Relaxed structures from a DFT study of interstitial H in amorphous InGaZnO4 (cooled at 3 K/ps)

They can include metastable forms and reference structures, such as a clean host or a free molecule. Learned potentials proposed many of the starting structures, and made any amorphous part.

A periodic cell (24 Ga, 1 H, 24 In, 96 O and 24 Zn atoms, charge +1), relaxed in r2SCAN:
169
Lattice="12.8984 0 0 0 12.8984 0 0 0 12.8984" pbc="T T T"
O 1.467 2.914 0.248
Zn 3.323 6.56 0.247
Zn 5.872 8.099 0.177
O 9.682 11.917 0.16
H 4.694 9.977 0.256
Ga 7.856 12.176 0.327
O 11.373 1.362 0.365
O 4.699 2.29 0.401
O 7.733 4.232 0.388
Zn 8.054 6.228 0.424
O 12.655 7.094 0.379
O 11.551 4.038 0.613
O 5.829 12.234 0.611
Ga 10.925 7.664 0.829
O 7.843 1.023 1.028
Zn 5.858 4.66 1.231
O 9.738 6.377 1.193
O 4.824 9.55 1.167
Ga 0.929 12.233 1.301
O 7.632 10.586 1.417
O 6.478 6.784 1.521
Zn 10.616 0.002 1.6
In 12.76 2.425 1.551
O 3.97 5.072 1.551
O 12.119 11.591 1.604
In 3.11 3.119 1.651
O 2.685 7.662 1.704
In 5.81 1.131 1.836
O 1.017 5.15 1.845
In 8.467 2.784 1.891
O 2.419 11.375 1.917
Zn 10.844 5.014 2.183
O 10.737 8.895 2.208
Zn 2.854 9.52 2.175
Ga 5.94 10.687 2.156
In 0.696 7.239 2.345
O 0.888 0.825 2.419
Zn 9.026 9.81 2.367
O 6.512 3.138 2.628
O 3.982 1.526 2.878
Zn 3.497 6.356 3.013
O 10.147 1.256 3.1
O 11.745 6.513 3.139
O 5.287 12.091 3.143
Zn 3.344 12.561 3.083
O 9.523 3.949 3.191
O 0.631 9.189 3.176
O 12.205 3.494 3.272
In 11.807 10.411 3.277
O 2.095 3.272 3.529
In 6.763 7.522 3.452
Ga 0.823 4.579 3.659
O 6.128 9.512 3.683
O 9.799 11.188 3.709
O 8.737 8.357 3.797
O 7.154 0.928 3.891
Ga 10.503 7.58 3.97
O 1.778 6.241 4.062
O 3.244 9.589 4.144
Zn 8.909 0.06 4.171
Ga 11.017 2.475 4.245
Zn 0.732 0.333 4.262
O 4.79 6.934 4.267
Ga 6.367 2.589 4.497
O 7.138 5.803 4.532
In 3.377 2.256 4.841
O 4.896 3.759 4.761
Ga 6.057 12.516 4.818
O 2.576 0.132 4.941
O 12.807 11.468 4.885
In 8.797 4.762 5.032
Ga 4.833 9.63 5.017
In 1.407 9.752 5.031
O 11.088 9.03 5.116
Ga 5.422 5.463 5.162
O 12.356 1.439 5.281
In 9.026 9.938 5.348
O 10.163 6.354 5.397
O 7.603 11.587 5.426
O 5.277 1.223 5.638
O 10.419 3.454 5.72
O 0.28 4.806 5.67
O 4.877 11.371 5.745
O 7.517 3.217 5.819
Ga 1.384 6.348 5.852
O 9.56 0.586 6.051
O 0.668 8.043 6.168
In 11.453 12.532 6.197
Zn 0.53 2.801 6.386
Zn 11.377 5.088 6.368
Ga 3.305 12.076 6.383
O 2.429 2.85 6.577
O 5.152 8.81 6.63
Zn 9.146 2.322 6.698
O 8.042 8.662 6.672
Ga 11.932 8.731 6.77
O 2.216 10.621 6.786
O 5.373 5.527 7.001
O 2.765 6.133 6.973
Zn 9.093 7.131 6.97
O 10.106 10.959 7.017
In 8.236 12.235 7.316
O 8.548 5.363 7.376
Ga 5.249 1.263 7.545
O 3.776 0.181 7.838
In 6.798 4.167 7.773
In 4.327 7.259 7.77
O 10.77 7.813 7.815
Ga 6.635 9.112 7.752
In 3.363 4.208 7.864
O 6.886 0.724 8.143
O 12.491 2.601 8.081
O 5.077 2.991 8.129
O 12.663 9.792 8.134
O 12.148 12.566 8.126
O 8.592 2.897 8.406
O 11.4 5.137 8.388
Ga 1.605 9.911 8.383
O 7.097 10.723 8.489
O 1.514 4.677 8.868
O 5.939 7.936 9.001
O 2.665 8.38 8.989
In 11.023 11.001 9.021
Ga 12.57 1.104 9.148
Ga 12.753 4.049 9.159
Ga 11.37 6.848 9.249
In 9.294 4.715 9.307
O 9.129 12.519 9.303
O 3.997 5.759 9.473
Zn 2.914 12.858 9.548
In 8.111 1.434 9.823
In 1.927 6.486 9.752
O 2.269 10.966 9.755
O 1.31 0.958 9.936
O 7.192 4.931 9.866
Ga 8.057 11.104 10.001
O 0.013 7.271 10.081
O 9.879 6.503 10.241
O 9.419 9.924 10.291
O 11.337 1.35 10.49
In 5.925 6.546 10.563
O 3.329 2.815 10.794
O 4.331 0.226 10.928
O 12.413 4.112 10.948
In 3.319 9.227 10.908
O 11.918 11.23 10.935
O 6.545 2.195 11.014
O 9.04 3.246 10.985
Zn 9.115 8.083 11.057
Zn 3.736 4.605 11.185
Zn 1.003 11.163 11.284
O 7.266 12.031 11.36
Ga 4.766 1.942 11.49
Ga 7.167 3.879 11.513
Zn 1.739 1.845 11.559
O 4.924 10.211 11.61
Zn 12.834 8.325 11.735
Ga 5.401 11.917 11.731
In 10.892 2.921 11.838
O 2.162 5.743 11.764
O 4.406 7.559 11.819
Zn 11.931 0.097 11.858
O 5.536 4.881 11.948
O 7.432 7.494 11.87
O 1.502 9.383 11.916
Zn 10.466 10.507 12.096
O 10.787 8.624 12.151
O 0.986 12.749 12.432
In 0.416 5.008 12.724

A periodic cell (24 Ga, 1 H, 24 In, 96 O and 24 Zn atoms, charge +1), relaxed in HSE06:
169
Lattice="12.8984 0 0 0 12.8984 0 0 0 12.8984" pbc="T T T"
Zn 5.873 8.229 0.103
Zn 3.336 6.563 0.235
O 9.673 11.888 0.194
O 1.462 2.89 0.272
H 4.603 10.045 0.336
O 11.351 1.374 0.359
O 4.796 2.393 0.432
O 7.673 4.226 0.365
O 12.646 7.088 0.384
Ga 7.855 12.164 0.355
Zn 7.962 6.254 0.475
O 11.566 4.034 0.591
O 5.821 12.258 0.628
Ga 10.911 7.663 0.828
Zn 5.73 4.34 1.042
O 7.854 1.006 1.071
O 9.721 6.364 1.098
O 4.757 9.614 1.221
Ga 0.911 12.24 1.329
O 7.603 10.593 1.45
In 12.731 2.427 1.543
O 3.965 5.042 1.52
O 6.509 7.036 1.498
Zn 10.615 0.008 1.604
O 12.112 11.592 1.635
In 3.064 3.116 1.667
O 2.661 7.649 1.699
O 1.003 5.14 1.843
In 5.812 1.105 1.872
In 8.433 2.801 1.859
O 2.378 11.373 1.966
Zn 10.811 5.029 2.129
O 10.713 8.896 2.203
Zn 2.839 9.508 2.208
Ga 5.928 10.685 2.203
In 0.682 7.23 2.344
O 0.848 0.838 2.43
Zn 9.004 9.814 2.399
O 6.505 3.069 2.639
O 3.95 1.52 2.841
Zn 3.494 6.34 2.985
O 10.19 1.233 3.143
O 9.48 3.978 3.115
O 11.709 6.528 3.097
Zn 3.342 12.55 3.104
O 0.609 9.172 3.197
O 5.292 12.111 3.168
O 12.204 3.478 3.273
In 11.793 10.396 3.282
O 2.102 3.286 3.546
In 6.746 7.548 3.456
Ga 0.811 4.573 3.657
O 6.111 9.529 3.724
O 9.797 11.171 3.743
O 8.731 8.368 3.828
O 7.172 0.904 3.943
O 1.76 6.234 4.046
Ga 10.492 7.588 3.97
Zn 8.934 0.059 4.198
O 4.787 6.908 4.242
O 3.229 9.59 4.176
Zn 0.727 0.319 4.27
Ga 11.074 2.427 4.27
Ga 6.377 2.566 4.512
O 7.15 5.83 4.529
In 3.39 2.26 4.824
O 4.914 3.746 4.75
O 12.79 11.459 4.893
Ga 6.071 12.507 4.85
O 2.575 0.15 4.953
In 8.801 4.755 4.964
Ga 4.816 9.647 5.045
In 1.393 9.761 5.036
Ga 5.438 5.453 5.133
O 11.087 9.021 5.127
O 12.38 1.426 5.321
O 10.156 6.332 5.369
In 9.033 9.937 5.376
O 7.601 11.568 5.473
O 5.271 1.228 5.636
O 10.408 3.449 5.674
O 0.28 4.814 5.668
O 7.526 3.242 5.799
Ga 1.387 6.354 5.834
O 4.86 11.385 5.758
O 9.574 0.575 6.087
O 0.68 8.05 6.158
In 11.457 12.52 6.221
Zn 0.568 2.808 6.402
Zn 11.364 5.072 6.357
Ga 3.296 12.096 6.396
O 2.467 2.869 6.559
O 5.157 8.818 6.641
Zn 9.139 2.334 6.674
O 8.062 8.671 6.706
Ga 11.949 8.724 6.769
O 2.2 10.644 6.787
Zn 9.104 7.123 6.945
O 5.366 5.527 6.972
O 2.767 6.156 6.956
O 10.114 10.961 7.045
In 8.242 12.229 7.339
O 8.559 5.36 7.367
Ga 5.247 1.286 7.539
In 6.808 4.194 7.748
O 3.784 0.199 7.845
In 3.386 4.243 7.818
In 4.334 7.261 7.756
O 10.807 7.767 7.784
Ga 6.643 9.114 7.764
O 6.883 0.731 8.119
O 12.551 2.592 8.1
O 5.093 3.018 8.111
O 12.673 9.785 8.136
O 12.139 12.563 8.142
O 8.592 2.912 8.389
O 11.416 5.107 8.386
Ga 1.617 9.916 8.385
O 7.108 10.717 8.513
O 1.543 4.681 8.859
O 5.933 7.922 8.985
O 2.667 8.383 8.989
In 11.043 10.986 9.028
Ga 12.6 1.093 9.156
Ga 12.786 4.049 9.162
Ga 11.39 6.823 9.23
In 9.298 4.727 9.284
O 9.098 12.548 9.325
O 3.995 5.767 9.445
Zn 2.954 12.854 9.569
In 1.935 6.489 9.74
In 8.101 1.46 9.778
O 7.203 4.946 9.836
O 2.287 10.961 9.758
O 1.326 0.918 9.957
Ga 8.073 11.106 10.016
O 0.024 7.255 10.066
O 9.895 6.5 10.207
O 9.447 9.938 10.276
O 11.374 1.367 10.494
In 5.928 6.553 10.557
O 3.344 2.777 10.856
O 12.445 4.114 10.948
In 3.312 9.223 10.906
O 11.921 11.244 10.934
O 4.358 0.231 10.979
O 6.577 2.195 11.007
O 9.067 3.277 10.963
Zn 3.71 4.595 11.122
Zn 9.134 8.067 11.051
Zn 1.005 11.163 11.285
O 7.265 11.955 11.406
Ga 4.81 1.948 11.523
Ga 7.197 3.896 11.46
Zn 1.754 1.806 11.585
O 4.897 10.2 11.65
O 2.16 5.741 11.75
Zn 12.833 8.302 11.732
In 10.912 2.934 11.814
O 7.424 7.503 11.813
O 4.403 7.565 11.8
Ga 5.41 11.895 11.76
Zn 11.939 0.108 11.863
O 5.523 4.853 11.87
O 1.496 9.375 11.889
Zn 10.473 10.51 12.088
O 10.791 8.625 12.151
O 0.983 12.738 12.458
In 0.424 5.013 12.725

A periodic cell (24 Ga, 24 In, 96 O and 24 Zn atoms), relaxed in r2SCAN:
168
Lattice="12.8984 0 0 0 12.8984 0 0 0 12.8984" pbc="T T T"
Zn 5.83 8.31 0.107
O 9.695 11.948 0.141
Zn 3.348 6.568 0.244
O 1.47 2.906 0.262
Ga 7.862 12.193 0.317
O 11.378 1.365 0.377
O 4.691 2.257 0.417
O 7.718 4.261 0.383
Zn 8.018 6.292 0.42
O 12.662 7.102 0.372
O 11.554 4.038 0.617
O 5.84 12.219 0.579
Ga 10.925 7.668 0.814
O 7.842 1.033 1.039
O 9.736 6.372 1.132
Zn 5.856 4.73 1.233
O 4.84 9.525 1.203
Ga 0.926 12.214 1.325
O 7.649 10.614 1.414
O 6.437 6.809 1.478
Zn 10.617 0.006 1.611
In 12.761 2.429 1.564
O 3.958 5.066 1.56
O 12.108 11.586 1.614
In 3.121 3.111 1.661
O 2.664 7.65 1.696
In 5.806 1.105 1.842
In 8.43 2.818 1.871
O 0.997 5.151 1.854
O 2.382 11.344 1.985
Zn 3.07 9.513 2.085
Ga 5.916 10.657 2.104
Zn 10.824 5.021 2.166
O 10.727 8.901 2.187
In 0.691 7.254 2.346
O 0.875 0.82 2.429
Zn 9.014 9.799 2.362
O 6.488 3.14 2.629
O 3.974 1.513 2.892
Zn 3.481 6.371 3.009
O 10.169 1.238 3.127
O 11.723 6.512 3.121
O 5.303 12.09 3.119
Zn 3.351 12.54 3.095
O 9.505 3.957 3.173
O 0.559 9.154 3.23
O 12.199 3.492 3.287
In 11.787 10.408 3.291
In 6.729 7.541 3.404
O 2.09 3.273 3.535
Ga 0.816 4.582 3.663
O 6.199 9.543 3.74
O 9.788 11.18 3.715
O 8.737 8.337 3.781
O 7.156 0.934 3.894
Ga 10.497 7.577 3.972
O 1.761 6.242 4.066
O 3.273 9.565 4.122
Zn 8.909 0.06 4.179
Zn 0.733 0.322 4.27
Ga 11.028 2.458 4.264
O 4.781 6.938 4.261
Ga 6.36 2.592 4.495
O 7.133 5.813 4.496
In 3.372 2.251 4.845
O 4.888 3.761 4.766
Ga 6.059 12.51 4.802
O 12.804 11.469 4.892
O 2.575 0.131 4.956
In 8.786 4.766 5.017
Ga 4.852 9.627 5.015
In 1.438 9.746 5.002
Ga 5.426 5.469 5.149
O 11.065 9.022 5.127
O 12.368 1.44 5.302
In 8.998 9.928 5.335
O 10.16 6.344 5.399
O 7.61 11.605 5.427
O 5.278 1.224 5.635
O 10.407 3.454 5.718
O 0.274 4.809 5.684
O 4.873 11.378 5.732
O 7.51 3.226 5.818
Ga 1.377 6.355 5.858
O 9.567 0.595 6.061
O 0.675 8.052 6.18
In 11.454 12.525 6.204
Zn 0.534 2.805 6.396
Zn 11.366 5.082 6.38
Ga 3.307 12.07 6.394
O 2.432 2.851 6.585
O 5.143 8.827 6.647
Zn 9.132 2.329 6.708
O 8.043 8.651 6.668
Ga 11.936 8.743 6.772
O 2.219 10.611 6.78
O 2.785 6.133 6.942
O 5.382 5.529 6.987
Zn 9.101 7.127 6.977
O 10.112 10.953 7.013
In 8.247 12.236 7.317
O 8.556 5.357 7.385
Ga 5.253 1.266 7.54
O 3.782 0.183 7.843
In 6.796 4.178 7.784
In 4.331 7.258 7.772
O 10.784 7.804 7.816
Ga 6.64 9.101 7.758
In 3.366 4.225 7.854
O 6.883 0.717 8.146
O 12.513 2.604 8.102
O 5.077 2.994 8.124
O 12.667 9.795 8.144
O 12.141 12.573 8.135
O 8.579 2.889 8.423
O 11.396 5.131 8.402
Ga 1.618 9.894 8.385
O 7.124 10.715 8.464
O 1.515 4.712 8.863
O 5.993 7.861 8.958
O 2.686 8.381 9.001
In 11.014 11.008 9.027
Ga 12.582 1.101 9.163
Ga 12.766 4.061 9.169
In 9.29 4.708 9.325
Ga 11.376 6.847 9.259
O 9.133 12.512 9.297
O 4.001 5.739 9.469
Zn 2.94 12.848 9.565
O 2.267 10.972 9.748
In 8.094 1.412 9.842
In 1.954 6.506 9.787
O 7.192 4.933 9.882
O 1.318 0.934 9.952
Ga 8.032 11.102 10.005
O 0.021 7.271 10.092
O 9.877 6.507 10.243
O 9.408 9.934 10.297
O 11.348 1.345 10.504
In 5.919 6.56 10.588
O 3.338 2.761 10.815
In 3.394 9.288 10.94
O 11.922 11.227 10.939
O 4.314 0.147 10.995
O 6.527 2.192 11.016
O 9.035 3.233 11.001
O 12.415 4.115 10.955
Zn 9.107 8.093 11.052
Zn 3.736 4.561 11.176
O 5.212 10.127 11.155
Zn 1.008 11.169 11.273
O 7.295 12.101 11.342
Ga 4.765 1.867 11.52
Ga 7.144 3.878 11.52
Zn 1.744 1.802 11.591
Zn 12.864 8.342 11.74
Ga 5.419 11.793 11.728
In 10.895 2.918 11.844
O 2.175 5.715 11.773
O 4.383 7.558 11.795
Zn 11.921 0.086 11.879
O 5.518 4.881 11.949
O 7.411 7.55 11.865
O 1.544 9.396 11.905
O 10.801 8.632 12.135
Zn 10.457 10.509 12.1
O 0.985 12.738 12.453
In 0.422 5.008 12.731

A periodic cell (24 Ga, 24 In, 96 O and 24 Zn atoms), relaxed in HSE06:
168
Lattice="12.8984 0 0 0 12.8984 0 0 0 12.8984" pbc="T T T"
Zn 3.338 6.593 0.233
O 9.696 11.941 0.176
O 1.477 2.897 0.282
O 7.684 4.294 0.339
O 11.379 1.381 0.379
O 4.69 2.221 0.419
Zn 7.981 6.371 0.411
O 12.658 7.11 0.373
Ga 7.868 12.192 0.351
O 11.568 4.031 0.6
O 5.845 12.233 0.609
Ga 10.927 7.689 0.818
O 9.732 6.385 1.036
O 7.849 1.04 1.067
Zn 5.83 4.818 1.198
O 4.863 9.509 1.257
O 7.643 10.62 1.443
Ga 0.927 12.213 1.351
O 3.924 5.057 1.533
O 6.438 6.771 1.502
Zn 10.638 0.018 1.623
In 12.762 2.43 1.561
O 12.117 11.58 1.64
In 3.138 3.096 1.651
O 2.636 7.652 1.696
In 8.357 2.882 1.798
In 5.807 1.1 1.857
O 0.962 5.164 1.855
O 2.375 11.339 2.013
Zn 10.795 5.04 2.104
Zn 3.082 9.505 2.1
O 10.713 8.918 2.183
Ga 5.929 10.641 2.155
In 0.67 7.253 2.349
O 0.855 0.821 2.444
Zn 9.004 9.808 2.401
O 6.464 3.12 2.633
O 3.977 1.506 2.889
Zn 3.456 6.358 2.995
O 9.467 3.976 3.075
O 11.674 6.534 3.074
O 5.315 12.083 3.145
Zn 3.366 12.53 3.109
O 10.257 1.172 3.202
O 12.214 3.465 3.293
O 0.532 9.137 3.259
In 11.776 10.402 3.302
In 6.71 7.53 3.391
O 2.12 3.291 3.52
Ga 0.819 4.568 3.651
O 8.725 8.335 3.796
O 6.199 9.524 3.772
O 9.785 11.158 3.76
O 7.169 0.92 3.92
Ga 10.477 7.578 3.979
O 1.733 6.234 4.06
O 3.27 9.558 4.145
Zn 8.93 0.065 4.208
O 4.776 6.9 4.235
Zn 0.736 0.301 4.282
Ga 11.107 2.397 4.295
Ga 6.369 2.576 4.495
O 7.148 5.843 4.533
In 3.386 2.259 4.827
O 4.908 3.75 4.776
Ga 6.072 12.506 4.823
In 8.795 4.743 4.924
O 12.787 11.457 4.906
O 2.582 0.14 4.961
Ga 4.849 9.632 5.034
In 1.435 9.74 5.001
Ga 5.438 5.46 5.14
O 11.051 9.004 5.146
O 12.409 1.422 5.355
O 10.143 6.311 5.373
In 8.997 9.923 5.363
O 7.61 11.595 5.467
O 5.281 1.222 5.634
O 10.4 3.443 5.664
O 0.268 4.808 5.692
O 4.87 11.379 5.742
O 7.526 3.248 5.79
Ga 1.373 6.348 5.852
O 9.578 0.587 6.104
O 0.686 8.052 6.177
In 11.454 12.513 6.225
Zn 0.573 2.813 6.424
Zn 11.347 5.059 6.378
Ga 3.308 12.079 6.393
O 2.47 2.867 6.567
Zn 9.129 2.345 6.685
O 8.059 8.66 6.707
O 5.147 8.826 6.658
Ga 11.946 8.724 6.77
O 2.209 10.623 6.771
O 2.79 6.139 6.926
Zn 9.1 7.111 6.949
O 5.379 5.534 6.978
O 10.109 10.959 7.045
In 8.247 12.236 7.339
O 8.559 5.36 7.41
Ga 5.253 1.283 7.53
O 3.788 0.194 7.837
In 3.386 4.244 7.827
In 6.808 4.2 7.755
In 4.33 7.256 7.76
O 10.813 7.752 7.786
Ga 6.641 9.102 7.773
O 6.877 0.723 8.135
O 12.564 2.592 8.126
O 5.095 3.015 8.103
O 12.667 9.787 8.139
O 12.135 12.569 8.149
O 8.569 2.909 8.404
O 11.393 5.098 8.412
Ga 1.617 9.891 8.367
O 7.125 10.711 8.497
O 1.525 4.709 8.848
O 5.96 7.873 8.968
O 2.667 8.37 8.983
In 11.032 10.997 9.03
Ga 12.607 1.087 9.173
Ga 12.781 4.059 9.179
Ga 11.379 6.819 9.247
In 9.274 4.721 9.328
O 9.102 12.554 9.321
O 3.988 5.736 9.448
Zn 2.966 12.838 9.562
O 2.288 10.951 9.735
In 8.084 1.455 9.804
In 1.95 6.492 9.778
O 7.182 4.943 9.879
O 1.328 0.882 9.979
Ga 8.057 11.119 10.015
O 0.021 7.249 10.077
O 9.873 6.518 10.223
O 9.439 9.957 10.278
O 11.389 1.362 10.515
In 5.896 6.556 10.581
O 3.35 2.727 10.832
In 3.346 9.275 10.896
O 11.926 11.25 10.933
O 4.351 0.122 10.992
O 6.539 2.189 11.016
O 9.052 3.245 10.982
O 12.434 4.119 10.961
Zn 9.122 8.105 11.043
Zn 3.71 4.544 11.153
O 5.156 10.085 11.309
Zn 1.009 11.182 11.265
O 7.29 12.011 11.397
Ga 4.782 1.846 11.527
Ga 7.124 3.891 11.495
Zn 1.761 1.777 11.613
O 4.342 7.562 11.747
Zn 12.852 8.324 11.726
In 10.908 2.927 11.831
O 2.164 5.71 11.761
O 7.375 7.619 11.828
Ga 5.427 11.783 11.774
Zn 11.941 0.102 11.89
O 5.491 4.886 11.915
O 1.522 9.398 11.87
O 10.8 8.649 12.137
Zn 10.473 10.531 12.1
O 0.994 12.727 12.48
In 0.425 5.013 12.737
Zn 5.789 8.563 12.772

A periodic cell (24 Ga, 1 H, 24 In, 96 O and 24 Zn atoms, charge +1), relaxed in r2SCAN:
169
Lattice="12.8984 0 0 0 12.8984 0 0 0 12.8984" pbc="T T T"
O 9.685 11.912 0.15
O 1.471 2.968 0.243
Zn 5.783 8.179 0.206
O 11.459 1.31 0.323
Ga 7.86 12.193 0.293
O 4.621 2.28 0.41
O 7.757 4.235 0.407
Zn 8.036 6.268 0.429
O 12.692 7.132 0.394
O 11.565 4.043 0.549
O 5.833 12.233 0.518
Ga 10.934 7.684 0.828
O 7.84 1.021 1.02
O 9.759 6.367 1.113
Zn 5.902 4.712 1.228
O 4.802 9.521 1.163
O 7.628 10.6 1.373
Ga 0.935 12.164 1.365
In 12.747 2.418 1.533
O 6.433 6.758 1.514
Zn 10.616 0.003 1.564
In 3.014 2.892 1.699
O 2.638 7.675 1.707
O 12.105 11.636 1.731
In 5.808 1.105 1.803
In 8.48 2.763 1.898
O 1.051 5.16 1.885
Zn 10.82 5.006 2.134
Ga 5.905 10.641 2.06
O 2.36 11.316 2.118
O 4.175 4.693 2.23
O 10.708 8.914 2.185
Zn 3.103 9.53 2.177
O 0.982 0.859 2.356
In 0.661 7.241 2.418
Zn 8.995 9.815 2.351
O 6.54 3.077 2.64
O 4.02 1.484 2.943
Zn 3.468 6.462 2.99
O 10.14 1.274 3.066
H 4.5 4.305 3.094
O 11.69 6.503 3.114
O 5.329 12.08 3.081
O 12.193 3.504 3.241
O 9.527 3.955 3.181
O 0.532 9.145 3.248
Zn 3.381 12.527 3.151
In 11.755 10.396 3.332
In 6.737 7.532 3.434
O 2.041 3.184 3.603
Ga 0.833 4.555 3.68
O 6.166 9.531 3.703
O 9.755 11.174 3.728
O 8.724 8.337 3.778
O 7.172 0.895 3.921
Ga 10.467 7.559 3.979
O 1.771 6.23 4.085
Zn 8.924 0.052 4.165
Zn 0.734 0.345 4.209
Ga 11.012 2.481 4.233
O 3.255 9.457 4.166
O 4.79 6.926 4.275
Ga 6.378 2.549 4.501
O 7.142 5.804 4.517
O 4.895 3.777 4.674
Ga 6.063 12.484 4.791
In 3.383 2.239 4.915
O 12.811 11.487 4.879
O 2.553 0.158 4.974
In 8.784 4.738 5.019
Ga 4.85 9.619 5.011
In 1.416 9.748 5.006
O 11.051 9.006 5.121
O 12.36 1.447 5.247
Ga 5.442 5.47 5.183
In 8.985 9.921 5.349
O 10.147 6.322 5.404
O 7.578 11.565 5.455
O 5.279 1.222 5.654
O 10.402 3.437 5.723
O 0.263 4.801 5.688
O 4.82 11.385 5.682
O 7.503 3.209 5.828
Ga 1.386 6.337 5.88
O 9.573 0.595 6.042
O 0.667 8.034 6.189
In 11.466 12.529 6.187
Zn 0.541 2.79 6.364
Zn 11.356 5.062 6.391
Ga 3.281 12.087 6.402
O 2.433 2.857 6.64
O 5.151 8.83 6.636
Zn 9.141 2.317 6.738
O 8.027 8.621 6.66
Ga 11.917 8.717 6.763
O 2.183 10.64 6.762
O 5.413 5.508 7.01
O 2.801 6.087 6.951
Zn 9.062 7.09 6.967
O 10.123 10.95 6.996
In 8.254 12.244 7.309
O 8.551 5.322 7.417
Ga 5.239 1.228 7.572
In 4.345 7.239 7.727
Ga 6.639 9.114 7.749
In 6.798 4.127 7.803
O 10.755 7.768 7.786
O 3.75 0.165 7.874
In 3.357 4.192 7.973
O 12.49 2.595 8.062
O 5.073 2.968 8.13
O 12.628 9.775 8.132
O 12.195 12.546 8.108
O 6.864 0.682 8.182
Ga 1.563 9.916 8.339
O 7.137 10.722 8.429
O 8.547 2.844 8.456
O 11.369 5.089 8.452
O 1.49 4.751 8.857
O 2.685 8.415 8.868
O 5.93 7.934 8.983
In 10.989 11.03 9.016
Ga 12.57 1.094 9.125
Ga 12.769 4.04 9.14
Ga 11.318 6.837 9.24
O 9.152 12.476 9.27
In 9.263 4.676 9.352
O 3.993 5.81 9.489
Zn 2.855 12.89 9.609
In 1.931 6.574 9.715
O 2.242 10.96 9.739
In 8.046 1.356 9.898
O 7.168 4.935 9.925
O 1.292 1.052 9.982
Ga 7.979 11.108 10.001
O 12.872 7.232 10.058
O 9.85 6.492 10.262
O 9.335 9.931 10.348
O 11.338 1.231 10.484
In 5.945 6.596 10.586
In 3.634 9.394 10.585
O 3.364 3.06 10.732
O 4.276 0.303 10.943
O 5.35 10.368 10.897
O 11.967 11.098 10.903
O 6.479 2.254 11.033
O 9.064 3.211 11.016
O 12.713 3.804 10.973
Zn 9.086 8.089 11.073
Zn 1.595 2.412 11.27
Zn 3.744 4.828 11.333
Zn 1.046 10.882 11.333
O 7.339 12.291 11.275
Ga 4.679 2.022 11.483
Ga 7.157 3.892 11.557
Ga 5.437 11.981 11.636
O 4.413 7.723 11.692
Zn 12.792 8.302 11.676
O 1.744 9.044 11.745
Zn 12.122 0.033 11.81
In 10.941 2.832 11.805
O 2.119 5.894 11.771
O 7.405 7.527 11.902
O 5.535 4.957 12.072
O 10.814 8.623 12.13
Zn 10.444 10.515 12.058
O 0.997 12.41 12.465
Zn 2.746 7.52 12.731
In 0.452 5.038 12.78
